Relaxed structures: Im-3m V(110) on Fm-3m SnTe(110)

9 cells of V(110) on 2 of SnTe(110), with [1-1-1] along [1-1-2]; the film is strained by +0.3% and +0.3% in the plane and −0.4% along its normal. The learned potential PET-MAD placed the film on the substrate, for up to three pairs of terminations. DFT then relaxed up to 6 Å on each side of the interface, with the rest of the substrate held and the rest of the film rigid, and the same atoms of each slab alone.

The interface (Sn20Te20V54), relaxed in r2SCAN+rVV10:
94
Lattice="4.4811 6.3372 0 -4.4811 6.3372 0 0 0 46.08" pbc="T T F"
Te -2.244 6.263 6.521
Te 2.237 6.263 6.521
Sn -2.241 3.332 6.617
Sn 2.24 3.332 6.617
Te -0.003 3.12 8.629
Sn -4.479 6.334 8.554
Sn 0.003 6.334 8.554
Te -0.003 9.457 8.629
Sn -2.241 3.169 11.006
Sn 2.241 3.169 11.006
Te -2.24 6.337 11.006
Te 2.24 6.337 11.006
Sn 0 0 13.247
Te 0 3.169 13.247
Sn 0 6.337 13.247
Te 0 9.506 13.247
Sn -2.241 3.169 15.487
Sn 2.24 3.169 15.487
Te -2.24 6.337 15.487
Te 2.24 6.337 15.487
Sn 0 0 17.728
Te 0 3.169 17.728
Sn 0 6.337 17.728
Te 0 9.506 17.728
Sn -2.241 3.169 19.968
Sn 2.241 3.169 19.968
Te -2.24 6.337 19.968
Te 2.24 6.337 19.968
Te 0.004 3.149 22.3
Sn -4.327 6.313 22.277
Sn -0.008 6.351 22.303
Te -0.095 9.5 22.294
Te -2.183 6.313 24.318
Sn 2.222 3.208 24.372
Sn -2.13 3.297 24.45
Te 2.293 6.341 24.371
Sn -0.742 4.138 26.99
Sn 1.531 5.968 27.101
Te -0.06 9.143 27.052
Te 0.503 1.22 27.203
V -1.988 8.358 29.081
V 1.939 9.809 29.137
V 3.012 6.918 29.207
V 0.501 7.651 29.195
V -0.617 10.555 29.196
V -0.998 5.563 29.346
V -3.424 6.151 29.348
V -0.058 2.685 29.354
V 1.397 4.737 29.455
V -0.03 9.05 31.242
V 0.477 1.278 31.314
V 1.979 3.397 31.319
V -0.565 4.121 31.347
V -3.03 4.787 31.302
V 3.466 5.543 31.302
V 0.976 6.23 31.315
V -1.508 6.944 31.283
V 2.439 8.343 31.254
V -0.044 2.697 33.406
V 1.478 4.811 33.429
V -1.022 5.519 33.412
V -3.523 6.225 33.393
V 2.937 6.941 33.397
V 0.473 7.633 33.366
V -2.011 8.336 33.368
V 1.954 9.737 33.36
V -0.527 10.436 33.369
V 0.47 1.286 35.456
V 1.964 3.398 35.456
V -0.525 4.103 35.456
V -3.015 4.807 35.456
V 3.458 5.511 35.456
V 0.968 6.215 35.456
V -1.521 6.919 35.456
V 2.462 8.327 35.456
V -0.028 9.031 35.456
V -0.024 2.689 37.586
V 1.47 4.802 37.586
V -1.02 5.506 37.586
V -3.509 6.21 37.586
V 2.963 6.914 37.586
V 0.474 7.618 37.586
V -2.016 8.322 37.586
V 1.967 9.731 37.586
V -0.522 10.435 37.586
V 0.477 1.279 39.543
V 1.971 3.391 39.543
V -0.519 4.095 39.543
V -3.008 4.799 39.543
V 3.464 5.503 39.543
V 0.975 6.208 39.543
V -1.514 6.912 39.543
V 2.469 8.32 39.543
V -0.021 9.024 39.543

The strained slab of Im-3m V(110) alone (V54), relaxed in r2SCAN+rVV10:
54
Lattice="4.4811 6.3372 0 -4.4811 6.3372 0 0 0 24" pbc="T T F"
V -0.057 2.701 6.921
V 1.437 4.814 6.921
V -1.053 5.518 6.921
V -3.542 6.222 6.921
V 2.93 6.926 6.921
V 0.441 7.63 6.921
V -2.049 8.334 6.921
V 1.935 9.742 6.921
V -0.555 10.447 6.921
V 0.44 1.294 8.904
V 1.934 3.406 8.904
V -0.555 4.11 8.904
V -3.045 4.814 8.904
V 3.428 5.518 8.904
V 0.938 6.223 8.904
V -1.551 6.927 8.904
V 2.432 8.335 8.904
V -0.058 9.039 8.904
V -0.058 2.703 11.003
V 1.436 4.815 11.003
V -1.054 5.52 11.003
V -3.543 6.224 11.003
V 2.929 6.928 11.003
V 0.44 7.632 11.003
V -2.05 8.336 11.003
V 1.933 9.744 11.003
V -0.556 10.448 11.003
V 0.44 1.294 13.037
V 1.934 3.406 13.037
V -0.556 4.111 13.037
V -3.045 4.815 13.037
V 3.427 5.519 13.037
V 0.938 6.223 13.037
V -1.551 6.927 13.037
V 2.432 8.335 13.037
V -0.058 9.039 13.037
V -0.054 2.697 15.167
V 1.439 4.81 15.167
V -1.05 5.514 15.167
V -3.54 6.218 15.167
V 2.933 6.922 15.167
V 0.444 7.626 15.167
V -2.046 8.33 15.167
V 1.937 9.739 15.167
V -0.552 10.443 15.167
V 0.447 1.286 17.124
V 1.941 3.399 17.124
V -0.549 4.103 17.124
V -3.038 4.807 17.124
V 3.434 5.511 17.124
V 0.945 6.215 17.124
V -1.545 6.92 17.124
V 2.438 8.328 17.124
V -0.051 9.032 17.124
